Relaxed point defects in Ti2Si (I4/mcm)

Each is one defect in a periodic cell, named by the atoms that it adds and removes. Nearby atoms may have rearranged, and its site needn't be the most stable one. Unless it was free, the lattice is the bulk crystal's, which may come from another functional.

Li in place of one Ti atom (LiSi16Ti31), relaxed in PBEsol:
48
Lattice="0 0 9.8069 6.0846 -6.0846 -4.9035 6.0846 6.0846 4.9035" pbc="T T T"
Si 6.086 -6.077 -3.681
Ti 7.019 -3.992 -2.412
Ti 5.149 -3.978 0
Ti 7.018 -2.108 0
Ti 3.984 -0.935 0
Ti 10.065 -0.932 0
Si 6.08 0.012 1.223
Ti 7.019 -3.992 2.412
Ti 5.134 -2.107 2.412
Ti 8.202 -0.924 2.416
Ti 10.063 0.936 2.447
Ti 2.098 -0.944 2.452
Ti 3.968 0.926 2.452
Ti 7.018 2.108 2.451
Si 6.086 -6.077 3.681
Si 3.05 -3.041 3.681
Si 9.113 -3.036 3.668
Si 6.091 -0.014 3.668
Si 3.054 3.038 3.681
Si 9.122 3.04 3.678
Ti 5.134 -3.992 4.903
Li 7.088 -2.039 4.903
Ti 3.968 -0.928 4.903
Ti 10.074 -0.934 4.903
Ti 2.107 0.942 4.903
Ti 8.193 0.947 4.903
Ti 5.159 2.079 4.903
Ti 7.013 3.972 4.903
Si 3.05 -3.041 6.126
Si 9.113 -3.036 6.139
Si 6.091 -0.014 6.139
Si 3.054 3.038 6.126
Si 9.122 3.04 6.129
Ti 5.134 -2.107 7.395
Ti 2.098 -0.944 7.355
Ti 8.202 -0.924 7.391
Ti 3.968 0.926 7.355
Ti 10.063 0.936 7.36
Ti 7.018 2.108 7.355
Ti 5.15 3.975 7.355
Si 6.08 0.012 8.584
Si 6.083 6.08 8.582
Ti 2.114 0.926 9.807
Ti 8.195 0.938 9.807
Ti 5.121 2.116 9.807
Ti 7.014 3.97 9.807
Si 6.083 6.08 11.032
Ti 5.15 3.975 12.259

Li in place of one Si atom (LiSi15Ti32), relaxed in PBEsol:
48
Lattice="0 0 9.8069 6.0846 -6.0846 -4.9035 6.0846 6.0846 4.9035" pbc="T T T"
Ti 7.026 -3.947 -2.414
Si 3.048 -3.037 -1.226
Ti 5.153 -3.979 -0.009
Ti 7.021 -2.112 -0.004
Ti 3.969 -0.928 -0.002
Ti 10.031 -0.942 -0.037
Si 3.043 -3.043 1.226
Li 0 0 1.226
Si 6.085 0 1.226
Ti 7.016 -3.979 2.461
Ti 5.148 -2.112 2.456
Ti 2.138 -0.942 2.489
Ti 8.2 -0.928 2.453
Ti 3.969 0.928 2.453
Ti 10.031 0.942 2.489
Ti 7.021 2.112 2.456
Si 0 0 3.639
Si 9.121 -3.037 3.678
Si 6.085 0 3.678
Si 3.048 3.037 3.678
Ti 5.143 -3.947 4.866
Ti 7.013 -2.116 4.902
Ti 3.973 -0.936 4.899
Ti 10.063 -0.932 4.894
Ti 2.106 0.932 4.894
Ti 8.196 0.936 4.899
Ti 5.156 2.116 4.902
Ti 7.026 3.947 4.866
Si 3.042 -3.042 6.129
Si 0 0 6.129
Si 6.085 0 6.129
Si 3.042 3.042 6.129
Ti 5.156 -2.116 7.357
Ti 2.106 -0.932 7.364
Ti 8.196 -0.936 7.36
Ti 3.973 0.936 7.36
Ti 10.063 0.932 7.364
Ti 7.013 2.116 7.357
Ti 5.143 3.947 7.392
Si 0 0 8.62
Si 6.085 0 8.581
Si 9.121 3.037 8.581
Ti 2.138 0.942 9.77
Ti 8.2 0.928 9.805
Ti 5.148 2.112 9.803
Ti 7.016 3.979 9.798
Si 3.043 3.043 11.033
Ti 5.153 3.979 12.268
